Relaxed surfaces of Mg3N2 (R-3c)

Miller indices refer to the conventional cell with roughly a = 5.4 Å, c = 14.4 Å. A slab's termination, or an adsorbate's site, needn't be the most stable one. Unless it was free, the lattice is the bulk crystal's, which may come from another functional.

A (01-12) slab (18 Mg and 12 N atoms), relaxed in r2SCAN:
30
Lattice="5.386 0 0 0 5.6847 0 0 0 24.463" pbc="T T F"
Mg 1.769 0.739 7.292
Mg 0.924 3.582 7.292
N 0.044 1.739 7.506
N 2.649 4.581 7.506
Mg 4.288 0.114 8.17
Mg 3.791 2.957 8.17
N 2.7 1.396 9.12
N 5.378 4.239 9.12
Mg 0.773 2.164 9.531
Mg 1.92 5.007 9.531
Mg 3.51 1.189 11.043
Mg 4.569 4.031 11.043
N 5.383 2.022 11.43
N 2.696 4.865 11.43
Mg 1.089 0.436 12.231
Mg 1.604 3.279 12.231
N 2.696 1.693 13.033
N 5.383 4.535 13.033
Mg 4.569 2.526 13.42
Mg 3.51 5.369 13.42
Mg 1.92 1.551 14.932
Mg 0.773 4.393 14.932
N 5.378 2.319 15.343
N 2.7 5.161 15.343
Mg 4.288 0.758 16.293
Mg 3.791 3.601 16.293
N 2.649 1.976 16.957
N 0.044 4.819 16.957
Mg 1.769 0.134 17.171
Mg 0.924 2.976 17.171

A (10-14) slab (48 Mg and 32 N atoms), relaxed in r2SCAN:
80
Lattice="7.831 0 0 0 10.7719 0 0 0 25.658" pbc="T T F"
Mg 3.331 1.295 7.595
Mg 7.247 4.091 7.595
Mg 7.614 0.612 8.031
Mg 3.699 4.774 8.031
Mg 7.621 6.578 7.998
Mg 3.705 9.58 7.998
N 1.846 0.015 8.254
N 5.181 0.186 8.295
N 1.265 5.2 8.295
N 5.762 5.371 8.254
N 7.339 2.511 8.78
N 3.423 2.875 8.78
N 3.259 7.917 8.905
N 7.175 8.24 8.905
Mg 5.201 7.274 9.042
Mg 1.286 8.883 9.042
Mg 5.331 2.057 9.115
Mg 1.415 3.329 9.115
Mg 2.229 6.435 9.91
Mg 6.144 9.723 9.91
Mg 2.448 0.986 10.068
Mg 6.364 4.4 10.068
Mg 7.455 1.876 10.852
Mg 3.54 3.51 10.852
Mg 7.361 7.368 10.875
Mg 3.446 8.79 10.875
N 1.539 2.645 11.163
N 5.455 2.741 11.163
N 1.44 8.067 11.223
N 5.356 8.091 11.223
N 6.993 0.004 11.59
N 3.078 5.382 11.59
N 7 5.436 11.684
N 3.084 10.722 11.684
Mg 4.988 0.829 11.96
Mg 1.073 4.557 11.96
Mg 4.961 6.217 11.98
Mg 1.046 9.941 11.98
Mg 2.145 6.962 12.807
Mg 6.06 9.196 12.807
Mg 2.193 1.576 12.851
Mg 6.109 3.81 12.851
Mg 7.208 0.831 13.678
Mg 3.292 4.555 13.678
Mg 7.181 6.214 13.698
Mg 3.265 9.943 13.698
N 5.169 0.05 13.974
N 1.254 5.336 13.974
N 5.175 5.39 14.068
N 1.26 10.768 14.068
N 2.898 2.681 14.435
N 6.813 2.705 14.435
N 2.799 8.031 14.495
N 6.714 8.127 14.495
Mg 4.808 1.982 14.783
Mg 0.892 3.404 14.783
Mg 4.714 7.262 14.806
Mg 0.798 8.896 14.806
Mg 1.89 6.372 15.59
Mg 5.805 9.786 15.59
Mg 2.109 1.049 15.748
Mg 6.025 4.337 15.748
Mg 6.838 7.443 16.543
Mg 2.922 8.715 16.543
Mg 6.968 1.888 16.616
Mg 3.052 3.497 16.616
N 1.079 2.531 16.753
N 4.994 2.855 16.753
N 4.83 7.896 16.878
N 0.914 8.261 16.878
N 2.492 5.401 17.404
N 6.988 5.572 17.363
N 3.072 10.586 17.363
N 6.407 10.756 17.404
Mg 4.554 5.998 17.627
Mg 0.639 10.16 17.627
Mg 4.548 1.192 17.66
Mg 0.632 4.194 17.66
Mg 1.007 6.681 18.063
Mg 4.922 9.477 18.063

A (11-20) slab (24 Mg and 16 N atoms), relaxed in r2SCAN:
40
Lattice="5.6847 0 0 0.5818 7.8094 0 0 0 24.566" pbc="T T F"
Mg 3.279 5.857 7.38
Mg 0.865 0.805 7.624
Mg 5.111 3.1 7.624
N 4.61 1.16 8.269
N 1.366 2.745 8.269
N 4.788 4.998 8.255
N 1.769 6.716 8.255
Mg 1.193 4.714 8.923
Mg 5.364 7 8.923
Mg 2.988 1.952 9.269
Mg 0.145 1.952 9.944
Mg 4.019 4.69 10.168
Mg 2.539 7.024 10.168
N 2.004 5.043 10.904
N 4.553 6.671 10.904
N 1.744 1.121 10.957
N 4.232 2.784 10.957
Mg 3.759 0.784 11.717
Mg 2.216 3.121 11.717
Mg 0.436 5.857 11.993
Mg 3.279 5.857 12.573
Mg 0.917 0.784 12.849
Mg 5.059 3.121 12.849
N 4.586 1.121 13.609
N 1.39 2.784 13.609
N 4.847 5.043 13.662
N 1.711 6.671 13.662
Mg 1.176 4.69 14.398
Mg 5.381 7.024 14.398
Mg 2.988 1.952 14.622
Mg 0.145 1.952 15.297
Mg 4.036 4.714 15.643
Mg 2.522 7 15.643
N 1.768 1.16 16.297
N 4.208 2.745 16.297
N 1.946 4.998 16.311
N 4.612 6.716 16.311
Mg 3.707 0.805 16.942
Mg 2.269 3.1 16.942
Mg 0.436 5.857 17.186

A (0001) slab (18 Mg and 12 N atoms), relaxed in r2SCAN:
30
Lattice="5.386 0 0 -2.693 4.6644 0 0 0 27.9755" pbc="T T F"
N 0 0 7.57
Mg 3.519 0.027 8.079
Mg 0.957 1.603 8.079
Mg 3.603 3.034 8.079
N 0 3.11 9.008
N 2.693 1.555 9.333
Mg -0.794 1.681 10.377
Mg 1.635 3.136 10.377
Mg -0.84 4.512 10.377
N 0 0 11.331
N 0 3.11 11.912
Mg 0.793 1.4 12.801
Mg -1.877 3.277 12.801
Mg 1.084 4.651 12.801
N 2.693 1.555 13.651
N 0 0 14.325
Mg 1.9 0.155 15.174
Mg 4.302 1.568 15.174
Mg 1.877 2.942 15.174
N 0 3.11 16.064
N 2.693 1.555 16.644
Mg 0.84 1.707 17.598
Mg -1.635 3.083 17.598
Mg 0.794 4.538 17.598
N 0 0 18.643
N 0 3.11 18.967
Mg -0.826 1.527 19.897
Mg 1.783 3.186 19.897
Mg -0.957 4.616 19.897
N 2.693 1.555 20.405
